Relaxed point defects in LiO2 (Pnnm)

Each is one defect in a periodic cell, named by the atoms that it adds and removes. Nearby atoms may have rearranged, and its site needn't be the most stable one. Unless it was free, the lattice is the bulk crystal's, which may come from another functional.

One O vacancy (Li36O71, net moment 1 μB), relaxed in r2SCAN:
107
Lattice="-4.0516 -4.8352 8.2237 8.1033 9.6704 0.0001 -4.0516 9.6704 2.7412" pbc="T T T"
Li 4.029 4.833 0.039
Li 1.572 2.411 1.269
Li 6.585 12.1 1.265
O -1.453 5.221 1.393
O 2.538 5.281 1.44
Li 2.033 7.253 1.415
O 5.627 9.233 1.434
O 2.544 10.116 1.403
O 5.689 13.981 1.394
O 1.551 4.402 1.499
O 6.611 10.111 1.5
Li 0.045 4.871 2.803
O 4.571 6.816 2.759
O 0.49 6.853 2.778
O -0.498 7.735 2.763
O 3.588 7.693 2.757
Li -0.032 9.717 2.771
Li 4.075 9.666 2.764
O 4.549 11.641 2.839
O 0.448 11.68 2.769
O -0.548 12.535 2.76
O 3.572 12.519 2.782
Li 4.1 14.483 2.774
O 4.573 16.483 2.767
O 3.604 17.378 2.757
O 0.518 1.957 2.978
O -0.441 2.87 2.972
O -2.487 -0.441 4.138
Li -2.026 2.416 4.124
O 1.567 4.391 4.148
O 2.55 5.273 4.139
Li -2.034 7.302 4.124
O -2.548 9.3 4.126
O 1.532 9.26 4.112
O 2.521 10.135 4.111
O -1.578 10.202 4.131
O 1.548 14.075 4.128
O 2.54 14.948 4.132
O -1.5 0.435 4.151
O -2.496 4.41 4.152
O -1.518 5.3 4.155
Li 2.011 7.26 4.162
Li 2.004 12.102 4.165
Li 2.07 16.934 4.151
O 4.557 6.795 5.317
O 3.598 7.708 5.312
O 0.495 6.813 5.427
O -3.537 1.985 5.502
O 0.528 1.972 5.531
O -0.455 2.848 5.528
Li -4.019 4.833 5.515
Li 0.034 4.83 5.514
O -3.512 6.801 5.515
O -4.501 7.68 5.527
O -0.478 7.701 5.493
Li -4.026 9.643 5.55
Li 0.032 9.668 5.515
Li 4.091 9.692 5.479
O 0.544 11.634 5.539
O 3.577 12.535 5.514
Li 0.029 14.505 5.514
O -0.43 12.522 5.602
O -2.495 -0.444 6.789
O 1.577 4.386 6.849
O 2.563 5.265 6.79
O -1.511 0.433 6.854
Li -2.005 2.402 6.878
O -2.475 4.387 6.898
O -5.544 5.255 6.877
O -1.484 5.261 6.9
Li -6.013 7.249 6.905
Li -1.938 7.234 6.866
O 1.641 9.135 6.9
O -2.457 9.201 6.919
O 2.612 10.037 6.903
O -1.466 10.075 6.917
Li 2.098 12.034 6.906
Li -1.945 12.074 6.868
O 1.582 14.036 6.873
Li -2.467 -2.433 7.025
Li 2.538 7.256 7.023
O -3.508 6.817 8.248
O -4.485 7.695 8.189
Li 0.018 14.466 8.226
Li -4.025 -4.424 8.259
O -4.02 -2.419 8.257
Li -4.015 -0.414 8.253
O -3.54 1.958 8.274
O 0.523 1.975 8.257
O -4.509 2.854 8.264
O -0.459 2.859 8.254
Li 0.088 4.836 8.251
Li -4.036 4.853 8.255
O 0.612 6.803 8.275
O -0.386 7.658 8.264
Li 0.097 9.62 8.258
Li -4.011 9.669 8.265
O 0.562 11.603 8.267
O -0.426 12.484 8.251
Li -6.045 2.416 9.627
O -6.587 4.447 9.637
O -2.502 4.412 9.62
O -5.624 5.356 9.634
Li -1.995 7.251 9.627
O -2.48 9.222 9.629
O -1.486 10.09 9.635
Li -1.97 12.085 9.614
